Relaxed structures: Pm-3n W(111) on P-3m1 PdTe2(0001)

1 cell of W(111) on 3 of PdTe2(0001), with [1-10] along [1-100]; the film is strained by −1.4% and −1.4% in the plane and +1.4% along its normal. The learned potential PET-MAD placed the film on the substrate, for up to three pairs of terminations. DFT then relaxed up to 6 Å on each side of the interface, with the rest of the substrate held and the rest of the film rigid, and the same atoms of each slab alone.

The interface (Pd9Te18W32), relaxed in r2SCAN+rVV10:
59
Lattice="0 7.0247 0 -6.0835 -3.5123 0 0 0 40.32" pbc="T T F"
Te -4.058 -2.342 7.357
Te -2.03 1.171 7.357
Te -0.002 4.683 7.357
Pd -4.057 -0.001 8.726
Pd -0.002 -0.001 8.726
Pd -2.03 3.511 8.726
Te -2.031 -1.171 10.069
Te -4.059 2.341 10.069
Te -0.003 2.341 10.069
Te -4.056 -2.342 12.531
Te -2.028 1.171 12.531
Te 0 4.683 12.531
Pd -4.056 0 13.898
Pd 0 0 13.898
Pd -2.028 3.512 13.898
Te -2.028 -1.171 15.265
Te -4.056 2.342 15.265
Te 0 2.342 15.265
Te -2.044 1.027 17.596
Te -3.915 4.751 17.593
Te -0.13 4.777 17.595
Pd -3.987 -0.007 19.027
Pd -2.057 3.588 19.038
Pd -0.051 6.97 19.034
Te 0 2.344 20.159
Te -4.056 2.344 20.379
Te -2.024 5.853 21.315
W -5.922 -2.937 22.268
W -4.627 -0.144 22.265
W -1.611 3.093 22.269
W -4.053 2.342 23.03
W -3.552 -2 23.675
W -1.981 0.57 23.677
W -0.542 4.947 23.677
W -6.081 -1.169 24.382
W -4.045 0.59 25.176
W -5.575 3.212 25.176
W -2.542 3.23 25.176
W -2.025 -1.169 25.879
W -4.555 -2.043 26.622
W -1.517 1.46 26.622
W 0 4.104 26.625
W -4.053 2.344 27.383
W -3.55 -0.285 28.117
W -2.027 4.094 28.117
W -0.498 6.735 28.118
W -6.081 -1.168 28.837
W -5.554 1.455 29.58
W -2.535 1.487 29.578
W -4.071 4.089 29.578
W -2.023 -1.167 30.247
W -4.554 -0.346 31.093
W -0.046 0.609 31.091
W -1.472 3.253 31.087
W -4.053 2.346 31.817
W -2.202 0.488 32.428
W -3.361 4.88 32.434
W -0.507 5.176 32.434
W -6.08 -1.163 32.978

The strained slab of Pm-3n W(111) alone (W32), relaxed in r2SCAN+rVV10:
32
Lattice="0 7.0247 0 -6.0835 -3.5123 0 0 0 24" pbc="T T F"
W -5.798 -2.787 6.696
W -4.803 -0.114 6.701
W -1.551 2.916 6.704
W -4.056 2.343 7.25
W -3.528 -1.983 7.957
W -1.971 0.541 7.954
W -0.569 4.961 7.951
W -6.08 -1.168 8.803
W -4.018 0.605 9.472
W -5.575 3.182 9.475
W -2.563 3.243 9.475
W -2.022 5.854 10.202
W -4.552 -2.051 10.944
W -6.077 0.594 10.945
W -1.522 1.461 10.941
W -4.051 2.342 11.692
W -3.548 -0.287 12.43
W -2.026 4.091 12.429
W -0.496 6.732 12.431
W -6.079 -1.171 13.15
W -5.552 1.453 13.892
W -2.533 1.484 13.891
W -4.07 4.086 13.89
W -2.021 5.855 14.56
W -4.553 -0.349 15.405
W -0.045 0.606 15.403
W -1.47 3.251 15.399
W -4.052 2.344 16.129
W -2.2 0.486 16.741
W -3.36 4.877 16.747
W -0.505 5.173 16.746
W -6.078 -1.165 17.29

The interface (Pd9Te18W32), relaxed in r2SCAN+rVV10:
59
Lattice="0 7.0247 0 -6.0835 -3.5123 0 0 0 38.4" pbc="T T F"
Te -4.058 -2.342 6.617
Te -2.03 1.171 6.617
Te -0.002 4.683 6.617
Pd -4.057 -0.001 7.985
Pd -0.002 -0.001 7.985
Pd -2.03 3.511 7.985
Te -2.031 -1.171 9.328
Te -4.059 2.341 9.328
Te -0.003 2.341 9.328
Te -4.056 -2.342 11.79
Te -2.028 1.171 11.79
Te 0 4.683 11.79
Pd -4.056 0 13.158
Pd 0 0 13.158
Pd -2.028 3.512 13.158
Te -2.028 -1.171 14.525
Te -4.056 2.342 14.525
Te 0 2.342 14.525
Te -4.097 -2.066 16.949
Te -2.088 1.105 16.858
Te -0.047 4.633 16.864
Pd -6.07 -3.463 18.06
Pd -2.1 3.526 18.093
Pd -4.184 0.082 18.524
Te -4.082 2.505 19.575
Te -1.741 5.543 19.922
Te -0.322 1.878 20.148
W -5.61 0.766 21.148
W -3.694 -1.017 21.743
W -2.317 3.262 21.737
W -5.338 3.463 21.848
W -1.765 0.703 22.395
W -5.777 -1.031 23.244
W -4.274 1.579 23.245
W -1.217 5.065 23.183
W -3.765 4.215 23.949
W -3.252 -0.191 24.675
W -1.748 2.453 24.658
W -0.248 6.853 24.671
W -5.801 0.7 25.423
W -5.288 -1.936 26.151
W -3.777 2.454 26.162
W -2.251 5.069 26.157
W -1.747 0.693 26.891
W -4.277 -0.19 27.645
W -5.8 2.456 27.645
W -1.246 3.327 27.647
W -3.774 4.206 28.361
W -0.23 1.526 29.09
W -3.227 1.588 29.089
W -1.779 5.989 29.091
W -5.803 0.693 29.752
W -3.84 -1.113 30.593
W -5.221 3.291 30.597
W -2.259 3.405 30.595
W -1.746 0.694 31.34
W -6.057 -0.936 31.87
W -4.263 1.275 31.873
W -0.997 5.246 31.872

The strained slab of Pm-3n W(111) alone (W32), relaxed in r2SCAN+rVV10:
32
Lattice="0 7.0247 0 -6.0835 -3.5123 0 0 0 24" pbc="T T F"
W -5.826 0.694 6.672
W -3.61 -1.137 7.277
W -2.438 3.207 7.261
W -5.366 3.513 7.264
W -1.772 0.702 7.856
W -5.786 -1.052 8.583
W -4.346 1.599 8.582
W -1.276 5.029 8.587
W -3.802 4.2 9.43
W -3.29 -0.162 10.102
W -1.752 2.433 10.101
W -0.277 6.83 10.096
W -5.829 0.69 10.839
W -5.318 -1.93 11.572
W -3.814 2.448 11.57
W -2.272 5.072 11.573
W -1.775 0.691 12.311
W -4.305 -0.192 13.065
W -5.828 2.454 13.064
W -1.274 3.324 13.066
W -3.802 4.204 13.781
W -1.807 -1.038 14.51
W -0.258 1.524 14.509
W -3.255 1.586 14.508
W -5.831 0.69 15.171
W -3.868 -1.115 16.012
W -5.249 3.289 16.016
W -2.287 3.403 16.015
W -1.774 0.692 16.759
W -4.291 1.273 17.293
W -0.002 2.574 17.29
W -1.025 5.244 17.292
